Relaxed point defects in CaTl2S4 (R-3m)

Each is one defect in a periodic cell, named by the atoms that it adds and removes. Nearby atoms may have rearranged, and its site needn't be the most stable one. Unless it was free, the lattice is the bulk crystal's, which may come from another functional.

One S vacancy (Ca7S27Tl14, charge +2), relaxed in r2SCAN+rVV10:
48
Lattice="-10.2213 3.5408 0 -2.0443 10.6223 0 0 -4.721 -12.8738" pbc="T T T"
Ca -2.062 -1.351 -12.64
Ca -4.235 2.458 -12.632
Ca -10.042 5.975 -12.648
S -8.173 -0.012 -11.406
S -4.08 0.027 -11.396
S -10.236 3.532 -11.426
S -2.014 3.509 -11.422
S -6.29 3.616 -11.334
S -4.078 6.91 -11.343
S -8.017 7.178 -11.344
Tl -8.051 0.046 -8.984
Tl -2.037 3.419 -8.977
Tl -10.185 3.507 -8.979
Tl -4.082 -0.01 -8.943
Tl -6.136 3.57 -8.901
Tl -8.166 7.067 -8.913
Tl -4.187 7.113 -8.919
S -2.02 5.881 -7.958
S -2.028 -1.17 -7.842
S -8.185 2.348 -7.815
S -4.1 2.356 -7.836
S -10.207 5.869 -7.847
S -6.142 5.895 -7.75
S -8.153 9.437 -7.811
Tl -2.058 5.901 -5.221
S -2.061 3.381 -5.11
S -4.227 7.196 -5.116
S -10.089 10.712 -5.105
S -4.099 0.023 -4.986
S -10.229 3.572 -5.012
S -6.169 3.556 -5.01
S -8.186 7.088 -5.008
Tl -8.234 2.397 -3.873
Tl -4.166 2.377 -3.873
Tl -10.201 5.926 -3.868
Tl -6.145 5.89 -3.887
Tl -8.166 9.422 -3.878
Tl -4.087 9.517 -3.868
S -6.031 5.936 -1.458
S -4.036 2.426 -1.446
S -10.294 5.952 -1.439
S -8.257 9.432 -1.448
S -4.032 9.353 -1.443
S -10.226 12.898 -1.445
Ca -6.126 10.613 -0.064
Ca -10.192 3.534 -0.011
Ca -6.131 3.566 -0.02
Ca -8.182 7.049 -0.021

One S vacancy (Ca7S27Tl14, charge -2), loosely relaxed in r2SCAN+rVV10:
48
Lattice="-10.2213 3.5408 0 -2.0443 10.6223 0 0 -4.721 -12.8738" pbc="T T T"
Ca -10.13 -1.152 -12.861
Ca -10.17 5.947 -12.859
Ca -6.063 5.902 -12.85
Ca -1.976 -1.217 -12.838
Ca -6.136 -1.137 -12.822
Ca -8.127 2.336 -12.807
Ca -4.023 2.382 -12.833
S -8.132 0.022 -11.389
S -4.018 -0.012 -11.439
S -6.071 3.55 -11.389
S -10.184 3.593 -11.414
S -1.989 3.561 -11.42
S -8.11 7.085 -11.42
S -4.024 7.063 -11.403
Tl -4.041 -0.195 -8.985
Tl -8.214 7.123 -8.951
Tl -6.199 3.483 -8.921
Tl -10.281 3.66 -8.947
Tl -2.383 3.9 -8.943
Tl -3.788 6.629 -8.925
Tl -8.614 -0.112 -8.757
S -1.939 -1.408 -7.972
S -10.418 6.104 -7.967
S -4.146 2.204 -7.91
S -6.166 5.901 -7.897
S -8.157 9.448 -7.885
S -8.259 2.56 -7.81
S -6.128 3.549 -5.055
S -10.265 3.573 -5.065
S -8.181 7.086 -5.058
S -4.074 7.086 -5.05
S -10.253 10.605 -5.056
S -4.109 0.014 -5.043
S -2.088 3.586 -5.03
Tl -8.212 2.377 -3.977
Tl -4.119 2.365 -3.889
Tl -10.246 5.933 -3.942
Tl -6.143 5.9 -3.92
Tl -2.071 5.926 -3.861
Tl -8.196 9.435 -3.913
Tl -4.118 9.458 -3.923
S -8.113 2.376 -1.536
S -4.072 2.379 -1.454
S -10.158 5.925 -1.506
S -6.068 5.934 -1.483
S -8.127 9.437 -1.473
S -4.024 9.449 -1.489
S -1.988 5.886 -1.438

One S vacancy (Ca7S27Tl14, charge -1, atomic moments summing to 0.6 μB), relaxed in r2SCAN+rVV10:
48
Lattice="-10.2213 3.5408 0 -2.0443 10.6223 0 0 -4.721 -12.8738" pbc="T T T"
Ca -6.116 -1.161 -12.851
Ca -10.17 5.94 -12.857
Ca -6.063 5.895 -12.854
Ca -1.99 -1.206 -12.838
Ca -8.142 2.362 -12.836
Ca -4.037 2.388 -12.834
S -8.138 0.014 -11.394
S -4.04 -0.001 -11.427
S -6.093 3.541 -11.388
S -10.19 3.583 -11.406
S -1.994 3.589 -11.418
S -8.108 7.087 -11.419
S -4.024 7.062 -11.404
Tl -4.065 -0.149 -8.981
Tl -10.319 3.638 -8.952
Tl -8.19 7.089 -8.964
Tl -8.456 -0.064 -8.854
Tl -6.196 3.478 -8.928
Tl -2.288 3.873 -8.947
Tl -3.792 6.685 -8.928
S -1.99 -1.382 -7.946
S -4.112 2.263 -7.902
S -6.141 5.879 -7.887
S -10.373 6.066 -7.943
S -8.181 9.424 -7.865
S -8.278 2.481 -7.827
S -10.257 3.569 -5.06
S -4.116 0.017 -5.041
S -6.138 3.549 -5.041
S -2.084 3.587 -5.023
S -8.18 7.09 -5.048
S -4.085 7.075 -5.037
S -10.266 10.605 -5.04
Tl -8.213 2.373 -3.96
Tl -4.117 2.366 -3.891
Tl -10.247 5.931 -3.942
Tl -6.156 5.901 -3.905
Tl -8.202 9.442 -3.908
Tl -4.121 9.454 -3.933
Tl -2.081 5.922 -3.842
S -8.122 2.369 -1.522
S -4.059 2.367 -1.457
S -10.173 5.938 -1.506
S -6.077 5.928 -1.467
S -4.039 9.44 -1.5
S -8.132 9.452 -1.471
S -1.998 5.897 -1.42
Ca -10.162 3.569 -0.032

One Ca vacancy (Ca6S28Tl14, charge -2), loosely relaxed in r2SCAN+rVV10:
48
Lattice="-10.2213 3.5408 0 -2.0443 10.6223 0 0 -4.721 -12.8738" pbc="T T T"
Ca -2.032 -1.266 -12.87
Ca -8.245 2.31 -12.873
S -8.367 -0.092 -11.518
S -2.028 3.747 -11.523
S -3.918 6.968 -11.51
S -4.091 0.003 -11.437
S -6.163 3.476 -11.413
S -10.259 3.608 -11.41
S -8.1 7.086 -11.417
Tl -8.185 -0.014 -9.124
Tl -2.031 3.542 -9.129
Tl -4.063 7.06 -9.114
Tl -4.079 -0.013 -8.992
Tl -10.214 3.535 -8.964
Tl -6.133 3.531 -8.968
Tl -8.172 7.069 -8.973
S -2.045 -1.208 -7.884
S -8.179 2.333 -7.874
S -4.066 2.354 -7.889
S -10.229 5.906 -7.874
S -6.115 5.898 -7.875
S -2.035 5.884 -7.885
S -8.185 9.445 -7.888
S -4.073 -0.006 -4.992
S -6.143 3.54 -5.004
S -2.029 3.532 -5.005
S -10.223 3.554 -4.995
S -8.192 7.085 -4.99
S -4.079 7.105 -5.005
S -10.213 10.647 -4.995
Tl -4.085 2.369 -3.905
Tl -6.125 5.907 -3.911
Tl -2.043 5.903 -3.915
Tl -8.178 9.451 -3.887
Tl -8.195 2.378 -3.764
Tl -10.226 5.895 -3.751
Tl -4.073 9.451 -3.757
S -4.161 2.359 -1.461
S -2.002 5.837 -1.469
S -6.099 5.968 -1.466
S -8.344 2.478 -1.368
S -10.234 5.698 -1.356
S -8.171 9.442 -1.442
S -3.895 9.535 -1.363
Ca -6.215 3.576 -0.004
Ca -4.016 7.134 -0.006
Ca -6.045 10.589 -0.001
Ca -10.229 10.711 -0.009

One Ca vacancy (Ca6S28Tl14, charge -1, atomic moments summing to 0.7 μB), loosely relaxed in r2SCAN+rVV10:
48
Lattice="-10.2213 3.5408 0 -2.0443 10.6223 0 0 -4.721 -12.8738" pbc="T T T"
Ca -2.01 -1.313 -12.866
Ca -4.021 2.391 -12.87
S -8.449 -0.121 -11.569
S -2.08 3.797 -11.498
S -3.948 6.901 -11.462
S -4.054 -0.022 -11.429
S -6.167 3.443 -11.401
S -10.28 3.627 -11.432
S -8.111 7.113 -11.436
Tl -8.188 -0.012 -9.168
Tl -2.043 3.548 -9.09
Tl -4.082 -0.018 -8.977
Tl -10.218 3.526 -8.98
Tl -6.136 3.526 -8.951
Tl -4.052 7.038 -9.044
Tl -8.18 7.074 -8.984
S -2.045 -1.217 -7.885
S -8.192 2.315 -7.894
S -4.069 2.347 -7.877
S -10.237 5.898 -7.892
S -6.136 5.896 -7.87
S -2.016 5.883 -7.872
S -8.21 9.454 -7.909
S -4.049 -0.014 -4.97
S -6.123 3.544 -5.008
S -2.022 3.542 -4.986
S -10.242 3.557 -5.008
S -8.19 7.093 -5.002
S -4.067 7.125 -4.985
S -10.214 10.657 -4.994
Tl -4.079 2.365 -3.895
Tl -6.122 5.914 -3.927
Tl -2.041 5.913 -3.899
Tl -8.177 9.457 -3.902
Tl -8.207 2.401 -3.834
Tl -10.215 5.89 -3.79
Tl -4.071 9.451 -3.712
S -6.094 6 -1.478
S -4.149 2.33 -1.444
S -8.312 2.543 -1.416
S -10.18 5.645 -1.381
S -1.981 5.816 -1.447
S -8.206 9.465 -1.45
S -3.812 9.563 -1.311
Ca -6.192 3.62 -0.004
Ca -8.24 7.051 -0.009
Ca -6.068 10.544 -0.001
Ca -10.25 10.756 -0.014

One Tl vacancy (Ca7S28Tl13, charge -3), relaxed in r2SCAN+rVV10:
48
Lattice="-10.2213 3.5408 0 -2.0443 10.6223 0 0 -4.721 -12.8738" pbc="T T T"
Ca -2.055 5.895 -12.862
S -2.052 -3.47 -11.407
S -8.173 0.005 -11.367
S -4.082 0.009 -11.395
S -10.221 3.549 -11.403
S -6.082 3.516 -11.446
S -2.044 3.537 -11.367
S -8.219 7.051 -11.436
Tl -4.085 -0.016 -8.96
Tl -10.206 3.528 -8.971
Tl -6.121 3.518 -9.012
Tl -8.176 7.059 -9.001
Tl -4.084 7.082 -8.964
Tl -8.176 -0.02 -8.917
Tl -2.039 3.541 -8.926
S -6.136 5.873 -7.877
S -2.032 -1.183 -7.836
S -8.152 2.354 -7.84
S -4.104 2.351 -7.841
S -10.201 5.891 -7.838
S -2.061 5.911 -7.806
S -8.175 9.398 -7.838
S -2.038 3.509 -5.054
S -4.113 7.089 -5.064
S -10.238 10.633 -5.01
S -4.094 -0.011 -4.931
S -10.205 3.527 -4.927
S -6.133 3.562 -4.917
S -8.195 7.075 -4.918
Tl -8.181 2.239 -3.893
Tl -3.981 2.419 -3.936
Tl -10.335 5.963 -3.908
Tl -6.015 5.968 -3.903
Tl -4.083 9.306 -3.936
Tl -8.299 9.5 -3.928
S -4.113 2.344 -1.463
S -2.038 5.908 -1.522
S -8.144 9.44 -1.459
S -4.088 9.481 -1.464
S -8.167 2.407 -1.431
S -10.206 5.866 -1.443
S -6.161 5.904 -1.44
Ca -2.047 3.645 -0.127
Ca -3.994 7.042 -0.125
Ca -10.305 10.58 -0.122
Ca -6.12 3.546 -0.006
Ca -8.187 7.092 -0.019
Ca -6.125 10.628 -0.019

One Tl vacancy (Ca7S28Tl13, charge -2, atomic moments summing to 0.6 μB), relaxed in r2SCAN+rVV10:
48
Lattice="-10.2213 3.5408 0 -2.0443 10.6223 0 0 -4.721 -12.8738" pbc="T T T"
S -2.042 3.491 -11.459
S -8.182 -0.005 -11.374
S -4.087 0.032 -11.41
S -10.224 3.571 -11.423
S -6.135 3.552 -11.411
S -8.174 7.075 -11.409
S -4.089 7.101 -11.378
Tl -4.072 -0.022 -8.966
Tl -10.21 3.525 -8.983
Tl -6.127 3.513 -8.974
Tl -2.035 3.501 -9.006
Tl -8.16 7.05 -8.972
Tl -8.167 -0.027 -8.929
Tl -4.078 7.051 -8.938
S -4.079 2.34 -7.851
S -10.221 5.885 -7.857
S -2.027 -1.188 -7.849
S -8.177 2.35 -7.841
S -2.042 5.846 -7.846
S -6.133 5.862 -7.835
S -8.156 9.401 -7.841
S -4.086 0.008 -4.952
S -4.086 7.077 -5.026
S -10.263 10.622 -4.996
S -10.206 3.531 -4.942
S -6.119 3.557 -4.938
S -2.038 3.672 -4.868
S -8.212 7.076 -4.94
Tl -8.292 9.509 -3.96
Tl -8.17 2.244 -3.917
Tl -3.989 2.414 -3.934
Tl -10.329 5.94 -3.914
Tl -6.035 5.97 -3.937
Tl -4.092 9.314 -3.947
S -4.109 2.364 -1.454
S -6.181 5.886 -1.469
S -2.049 5.934 -1.489
S -8.122 9.427 -1.483
S -4.09 9.481 -1.474
S -8.17 2.406 -1.45
S -10.219 5.889 -1.439
Ca -4.141 7.093 -0.09
Ca -10.17 10.627 -0.098
Ca -0.008 0.003 -0.015
Ca -6.132 3.546 -0.013
Ca -2.05 3.549 -0.048
Ca -8.186 7.081 -0.025
Ca -6.12 10.635 -0.033

One interstitial S atom (Ca7S29Tl14, charge -2), loosely relaxed in r2SCAN+rVV10:
50
Lattice="-10.2213 3.5408 0 -2.0443 10.6223 0 0 -4.721 -12.8738" pbc="T T T"
Ca -1.85 -1.135 -12.816
Ca -10.075 5.894 -12.812
S -8.137 0.016 -11.525
S -6.002 3.517 -11.522
S -3.997 -0.006 -11.431
S -10.024 3.563 -11.444
S -1.94 3.571 -11.421
S -8.026 7.13 -11.396
S -3.988 7.074 -11.447
Tl -8.318 0.101 -9.082
Tl -6.272 3.46 -9.085
Tl -4.273 0.05 -9.011
Tl -2.047 3.532 -8.965
Tl -4.259 6.895 -9.03
Tl -8.31 7.105 -8.96
Tl -10.631 3.418 -8.87
S -8.407 9.538 -7.957
S -8.2 2.333 -7.896
S -4.103 2.358 -7.914
S -6.294 5.718 -7.915
S -2.142 5.919 -7.922
S -10.26 6.033 -7.811
S -2.693 -1.549 -7.592
S -6.226 8.237 -6.473
S -10.283 3.468 -5.073
S -4.137 0.083 -4.986
S -6.194 3.539 -5.048
S -2.112 3.55 -5.015
S -8.281 7.016 -4.965
S -4.089 6.996 -4.981
S -10.255 10.592 -5.044
Tl -8.225 2.316 -3.957
Tl -10.37 5.841 -3.944
Tl -6.218 5.83 -3.906
Tl -8.258 9.433 -3.933
Tl -4.165 9.399 -3.947
Tl -4.144 2.345 -3.831
Tl -2.12 5.886 -3.836
S -8.074 2.34 -1.51
S -10.136 5.885 -1.51
S -6.008 5.922 -1.485
S -4.019 9.43 -1.509
S -8.053 9.483 -1.511
S -3.952 2.458 -1.388
S -1.858 5.909 -1.412
Ca -10.135 3.525 -0.068
Ca -8.097 7.113 -0.056
Ca -6.056 3.561 -0.014
Ca -3.943 7.071 -0.022
Ca -6.034 10.652 -0.027

One interstitial Ca atom (Ca8S28Tl14, charge +2), relaxed in r2SCAN+rVV10:
50
Lattice="-10.2213 3.5408 0 -2.0443 10.6223 0 0 -4.721 -12.8738" pbc="T T T"
Ca -8.219 2.367 -12.8
Ca -4.113 2.386 -12.844
S -4.094 -0.028 -11.534
S -8.238 7.035 -11.53
S -4.066 7.086 -11.527
S -8.118 -0.015 -11.386
S -10.303 3.528 -11.391
S -6.162 3.562 -11.369
S -2.08 3.579 -11.379
Tl -4.077 0.056 -9.145
Tl -8.278 7.036 -9.139
Tl -4.029 7 -9.135
Tl -8.316 0.014 -8.978
Tl -6.125 3.385 -8.959
Tl -2.048 3.509 -8.957
Tl -10.142 3.585 -8.981
S -2.082 -1.229 -7.987
S -6.158 5.911 -8.006
S -8.16 9.414 -8.002
S -8.203 2.33 -7.791
S -4.082 2.288 -7.822
S -10.212 5.903 -7.823
S -2.098 5.878 -7.817
Ca -6.159 8.236 -6.457
S -10.275 3.504 -5.092
S -2.064 3.527 -5.12
S -6.183 3.57 -5.085
S -10.211 10.599 -5.092
S -4.112 -0.054 -4.907
S -8.187 7.085 -4.914
S -4.156 7.064 -4.909
Tl -8.22 2.344 -3.959
Tl -4.139 2.466 -3.951
Tl -10.347 5.81 -3.925
Tl -1.957 5.842 -3.936
Tl -6.19 5.798 -3.759
Tl -4.037 9.446 -3.783
Tl -8.281 9.472 -3.768
S -8.184 2.321 -1.536
S -4.094 2.319 -1.539
S -10.187 5.916 -1.515
S -2.138 5.903 -1.527
S -6.175 5.917 -1.37
S -8.23 9.439 -1.375
S -4.054 9.463 -1.39
Ca -6.145 3.495 -0.07
Ca -2.048 3.531 -0.104
Ca -10.15 3.559 -0.02
Ca -10.334 10.604 -0.022
Ca -6.14 10.613 -0.016

One interstitial Ca atom (Ca8S28Tl14, charge +1, atomic moments summing to 0.7 μB), relaxed in r2SCAN+rVV10:
50
Lattice="-10.2213 3.5408 0 -2.0443 10.6223 0 0 -4.721 -12.8738" pbc="T T T"
Ca -8.216 2.361 -12.797
Ca -4.108 2.384 -12.847
S -4.099 -0.031 -11.535
S -8.239 7.039 -11.525
S -4.075 7.086 -11.531
S -8.135 -0.024 -11.386
S -10.307 3.522 -11.397
S -6.162 3.557 -11.372
S -2.081 3.571 -11.381
Tl -4.07 0.061 -9.137
Tl -8.278 7.036 -9.125
Tl -4.025 7.009 -9.13
Tl -8.303 0.013 -8.962
Tl -10.139 3.587 -8.975
Tl -6.123 3.398 -8.947
Tl -2.049 3.516 -8.947
S -2.082 -1.226 -7.986
S -6.156 5.92 -8.009
S -8.154 9.416 -8.005
S -8.202 2.334 -7.791
S -4.077 2.291 -7.82
S -10.214 5.905 -7.824
S -2.1 5.88 -7.817
Ca -6.158 8.238 -6.455
S -10.273 3.5 -5.09
S -2.065 3.525 -5.12
S -6.187 3.567 -5.089
S -10.211 10.599 -5.092
S -4.112 -0.061 -4.901
S -8.185 7.084 -4.917
S -4.16 7.064 -4.906
Tl -8.219 2.339 -3.969
Tl -4.142 2.456 -3.963
Tl -10.35 5.811 -3.932
Tl -1.968 5.842 -3.95
Tl -6.196 5.792 -3.769
Tl -4.035 9.445 -3.794
Tl -8.287 9.466 -3.775
S -8.183 2.324 -1.533
S -4.094 2.326 -1.536
S -10.18 5.916 -1.512
S -2.122 5.911 -1.525
S -6.168 5.92 -1.372
S -8.225 9.433 -1.373
S -4.057 9.463 -1.392
Ca -6.15 3.5 -0.067
Ca -2.049 3.533 -0.107
Ca -10.158 3.554 -0.02
Ca -10.326 10.604 -0.019
Ca -6.144 10.613 -0.017

One interstitial Tl atom (Ca7S28Tl15, charge +3), loosely relaxed in r2SCAN+rVV10:
50
Lattice="-10.2213 3.5408 0 -2.0443 10.6223 0 0 -4.721 -12.8738" pbc="T T T"
Ca -6.167 -1.196 -12.866
Ca -10.224 5.929 -12.854
Ca -6.199 5.872 -12.854
Ca -12.234 9.408 -12.861
Ca -4.111 2.436 -12.845
S -8.183 0.001 -11.365
S -2.055 3.521 -11.351
S -8.184 7.089 -11.36
S -6.16 3.554 -11.322
S -4.182 0.06 -11.23
S -10.086 3.572 -11.226
S -4.092 6.922 -11.205
Tl -2.029 -1.206 -11.004
Tl -8.231 -0.052 -8.952
Tl -6.12 3.524 -8.895
Tl -1.978 3.459 -8.937
Tl -8.131 7.114 -8.946
Tl -4.324 0.144 -8.677
Tl -9.956 3.642 -8.668
Tl -4.074 6.769 -8.65
S -2.035 -1.195 -8.277
S -8.074 2.247 -7.711
S -4.054 2.462 -7.69
S -6.232 5.839 -7.691
S -1.958 5.781 -7.689
S -10.171 5.97 -7.702
S -8.268 9.397 -7.72
S -4.141 -0.052 -5.066
S -10.262 3.463 -5.077
S -6.216 3.614 -5.055
S -4.156 7.19 -5.081
S -10.158 10.677 -5.075
S -8.114 7.108 -5.046
S -2.057 3.566 -4.616
Tl -4.32 2.268 -4.013
Tl -10.03 5.774 -4.014
Tl -2.062 6.185 -4.027
Tl -8.199 2.374 -3.882
Tl -6.104 5.938 -3.861
Tl -8.223 9.424 -3.853
Tl -4.151 9.501 -3.847
Ca -2.055 3.583 -1.793
S -4.295 2.229 -1.53
S -8.174 2.356 -1.457
S -10.025 5.777 -1.528
S -2.069 6.202 -1.545
S -6.053 5.878 -1.435
S -8.232 9.39 -1.426
S -4.119 9.517 -1.423
Ca -8.115 7.036 -0.007

S in place of one Ca atom (Ca6S29Tl14, charge +2), relaxed in r2SCAN+rVV10:
49
Lattice="-10.2213 3.5408 0 -2.0443 10.6223 0 0 -4.721 -12.8738" pbc="T T T"
Ca -2.125 -1.264 -12.872
Ca -6.17 -1.078 -12.865
S -1.985 3.853 -11.552
S -8.489 -0.112 -11.534
S -10.353 3.63 -11.464
S -3.836 6.878 -11.549
S -4.09 0.001 -11.392
S -6.139 3.408 -11.448
S -8.029 7.144 -11.45
Tl -8.235 -0.04 -9.009
Tl -4.083 -0.01 -8.951
Tl -10.22 3.524 -9.029
Tl -6.122 3.535 -9.009
Tl -2.037 3.581 -9.034
Tl -4.034 7.026 -9.025
Tl -8.175 7.079 -9.011
S -2.032 -1.249 -7.922
S -8.187 2.328 -7.937
S -4.052 2.38 -7.906
S -10.241 5.908 -7.938
S -6.108 5.901 -7.922
S -8.221 9.454 -7.903
S -2.045 5.876 -7.825
S -10.228 3.555 -5.065
S -4.051 -0.025 -4.985
S -6.166 3.53 -4.961
S -8.221 7.05 -4.974
S -10.24 10.682 -4.962
S -2.03 3.524 -4.946
S -4.086 7.106 -4.949
Tl -4.098 2.348 -3.878
Tl -8.243 2.407 -3.858
Tl -10.237 5.845 -3.852
Tl -6.148 5.897 -3.875
Tl -2.055 5.908 -3.855
Tl -8.19 9.442 -3.934
Tl -4.037 9.472 -3.872
S -8.173 9.443 -1.493
S -4.23 2.298 -1.438
S -1.909 5.812 -1.421
S -6.123 6.034 -1.437
S -3.775 9.55 -1.353
S -8.426 2.567 -1.332
S -10.275 5.587 -1.328
S -10.216 3.544 -0.003
Ca -8.274 7.108 -0.007
Ca -3.987 7.058 -0.004
Ca -6.087 10.519 -0.024
Ca -10.136 10.708 -0.012

S in place of one Tl atom (Ca7S29Tl13, charge +1), loosely relaxed in r2SCAN+rVV10:
49
Lattice="-10.2213 3.5408 0 -2.0443 10.6223 0 0 -4.721 -12.8738" pbc="T T T"
Ca -4.146 2.401 -12.865
Ca -2.039 -1.232 -12.827
Ca -10.067 5.97 -12.703
S -10.204 3.532 -11.451
S -2.042 3.528 -11.471
S -8.162 -0.039 -11.449
S -4.044 0.052 -11.438
S -6.153 3.547 -11.403
S -4.063 7.074 -11.382
S -8.037 7.144 -11.346
Tl -8.196 -0.018 -9.016
Tl -4.106 -0.003 -8.982
Tl -10.238 3.52 -8.997
Tl -6.152 3.518 -8.956
Tl -2.061 3.532 -9.018
Tl -8.171 7.081 -8.904
Tl -4.095 7.055 -8.935
S -2.061 -1.18 -7.875
S -8.207 2.323 -7.87
S -4.083 2.358 -7.863
S -10.249 5.883 -7.888
S -2.037 5.869 -7.873
S -6.131 5.869 -7.82
S -8.202 9.47 -7.846
S -10.268 3.526 -5.052
S -2.086 3.516 -5.054
S -4.185 7.144 -5.138
S -4.194 -0.014 -5.027
S -6.199 3.496 -5.029
S -8.241 7.053 -5.047
S -10.514 10.451 -4.654
Tl -6.099 5.915 -3.991
Tl -4.16 9.388 -3.97
Tl -4.094 2.363 -3.93
Tl -10.33 5.907 -3.947
Tl -8.266 2.556 -3.809
Tl -8.087 9.284 -3.818
S -1.879 6.001 -3.722
S -1.748 6.045 -1.773
S -4.05 2.373 -1.485
S -10.234 5.949 -1.503
S -6.088 5.89 -1.534
S -4.051 9.416 -1.521
S -8.168 2.34 -1.407
S -8.17 9.445 -1.406
Ca -0.015 0.026 -0.023
Ca -6.077 3.559 -0.009
Ca -8.148 7.037 -0.021
Ca -6.074 10.629 -0.008

Ca in place of one S atom (Ca8S27Tl14, charge +2), loosely relaxed in r2SCAN+rVV10:
49
Lattice="-10.2213 3.5408 0 -2.0443 10.6223 0 0 -4.721 -12.8738" pbc="T T T"
Ca -4.333 2.475 -12.658
Ca -9.971 5.94 -12.641
Ca -2.109 -1.445 -12.342
S -2.017 3.505 -11.604
S -8.192 -0.014 -11.464
S -4.166 0.054 -11.421
S -10.266 3.536 -11.378
S -6.358 3.681 -11.382
S -7.963 7.197 -11.379
S -4.05 6.745 -11.276
Tl -2.019 3.568 -9.134
Tl -8.187 -0.014 -9.017
Tl -4.128 0.009 -8.963
Tl -10.18 3.538 -8.91
Tl -6.142 3.578 -8.945
Tl -8.128 7.1 -8.929
Tl -4.062 7.015 -8.814
S -4.042 2.409 -7.952
S -2.064 -1.18 -7.884
S -1.979 5.826 -7.851
S -10.231 5.935 -7.926
S -8.158 2.325 -7.849
S -6.15 5.899 -7.758
S -8.199 9.462 -7.847
S -4.388 0.133 -5.152
S -5.923 3.757 -5.124
S -8.189 7.073 -5.03
S -10.194 3.354 -4.915
S -1.928 3.625 -4.859
S -3.988 7.14 -4.893
S -10.377 10.666 -4.903
Tl -4.49 9.547 -4.224
Tl -7.73 2.411 -4.141
Tl -3.978 2.408 -4.006
Tl -10.187 5.725 -4.009
Tl -6.076 6.102 -3.893
Tl -8.419 9.411 -3.927
Ca -2.066 7.988 -3.048
Tl -1.914 4.778 -2.359
S -4.042 9.353 -1.668
S -10.274 12.837 -1.625
S -3.947 2.562 -1.513
S -6.133 5.911 -1.459
S -10.417 6.105 -1.511
S -8.172 9.447 -1.485
Ca -6.173 3.541 -0.071
Ca -10.207 3.59 -0.098
Ca -6.077 10.66 -0.122
Ca -8.243 7.073 -0.023

Ca in place of one S atom (Ca8S27Tl14, charge -2), relaxed in r2SCAN+rVV10:
49
Lattice="-10.2213 3.5408 0 -2.0443 10.6223 0 0 -4.721 -12.8738" pbc="T T T"
Ca -2.042 -1.295 -12.754
Ca -4.175 2.42 -12.712
Ca -10.177 5.94 -12.73
S -8.149 -0.003 -11.572
S -4.122 6.981 -11.484
S -4.114 -0.019 -11.437
S -10.217 3.512 -11.401
S -2.046 3.509 -11.424
S -6.267 3.577 -11.405
S -8.126 7.148 -11.414
Tl -8.447 -0.289 -9.073
Tl -4.107 0.044 -8.973
Tl -3.705 6.988 -8.96
Tl -10.192 3.533 -8.922
Tl -6.197 3.544 -8.918
Tl -1.976 3.91 -8.906
Tl -8.095 7.07 -8.93
S -2.072 -1.023 -7.851
S -8.183 2.252 -7.91
S -4.141 2.382 -7.91
S -10.105 5.859 -7.874
S -6.101 5.899 -7.875
S -8.109 9.413 -7.872
Ca -2.05 5.962 -6.647
S -4.086 -0.004 -5.171
S -6.177 3.502 -5.186
S -10.25 3.605 -5.156
S -8.145 7.092 -5.147
S -2.086 3.704 -4.929
S -3.932 7.053 -4.902
S -10.326 10.527 -4.888
Tl -4.204 2.322 -3.989
Tl -8.244 2.424 -3.997
Tl -6.151 5.827 -3.987
Tl -10.162 5.95 -3.993
Tl -4.081 9.557 -3.959
Tl -8.082 9.387 -3.946
Tl -2.042 5.898 -3.443
S -8.17 2.31 -1.565
S -4.068 2.376 -1.558
S -10.258 5.895 -1.562
S -6.111 5.935 -1.54
S -4.119 9.398 -1.534
S -8.23 9.453 -1.514
S -2.074 5.886 -1.104
Ca -6.128 3.555 -0.068
Ca -8.213 7.065 -0.038
Ca -6.152 10.629 -0.022
Ca -2.048 10.577 -0.032

Ca in place of one S atom (Ca8S27Tl14, charge -1, atomic moments summing to 0.7 μB), relaxed in r2SCAN+rVV10:
49
Lattice="-10.2213 3.5408 0 -2.0443 10.6223 0 0 -4.721 -12.8738" pbc="T T T"
Ca -2.026 -1.28 -12.749
Ca -4.181 2.413 -12.723
Ca -10.144 5.952 -12.741
S -8.126 0.01 -11.551
S -2.041 3.541 -11.457
S -4.075 6.969 -11.489
S -4.085 -0.02 -11.427
S -10.214 3.544 -11.391
S -6.241 3.588 -11.389
S -8.089 7.145 -11.42
Tl -8.491 -0.229 -9.056
Tl -4.081 -0.085 -8.97
Tl -2.172 3.889 -8.983
Tl -3.864 6.808 -8.998
Tl -6.194 3.48 -8.914
Tl -10.212 3.583 -8.923
Tl -8.159 7.089 -8.949
S -2.006 -1.239 -7.92
S -8.222 2.34 -7.873
S -4.129 2.285 -7.92
S -6.183 5.864 -7.868
S -10.262 5.976 -7.926
S -8.142 9.417 -7.877
Ca -2.012 5.961 -6.63
S -6.141 3.527 -5.165
S -4.083 0.016 -5.144
S -10.236 3.62 -5.141
S -8.13 7.096 -5.144
S -2.071 3.723 -4.905
S -3.93 7.063 -4.91
S -10.309 10.546 -4.881
Tl -4.182 2.34 -3.957
Tl -8.219 2.445 -4.002
Tl -6.138 5.847 -3.973
Tl -10.149 5.964 -3.979
Tl -4.074 9.572 -3.954
Tl -8.075 9.388 -3.937
Tl -2.038 5.937 -3.426
S -8.133 2.311 -1.576
S -10.25 5.925 -1.554
S -4.048 2.378 -1.533
S -6.109 5.939 -1.54
S -8.207 9.449 -1.513
S -4.081 9.395 -1.537
S -2.058 5.901 -1.087
Ca -10.173 3.52 -0.076
Ca -6.114 3.564 -0.054
Ca -8.204 7.074 -0.014
Ca -6.128 10.616 -0.038
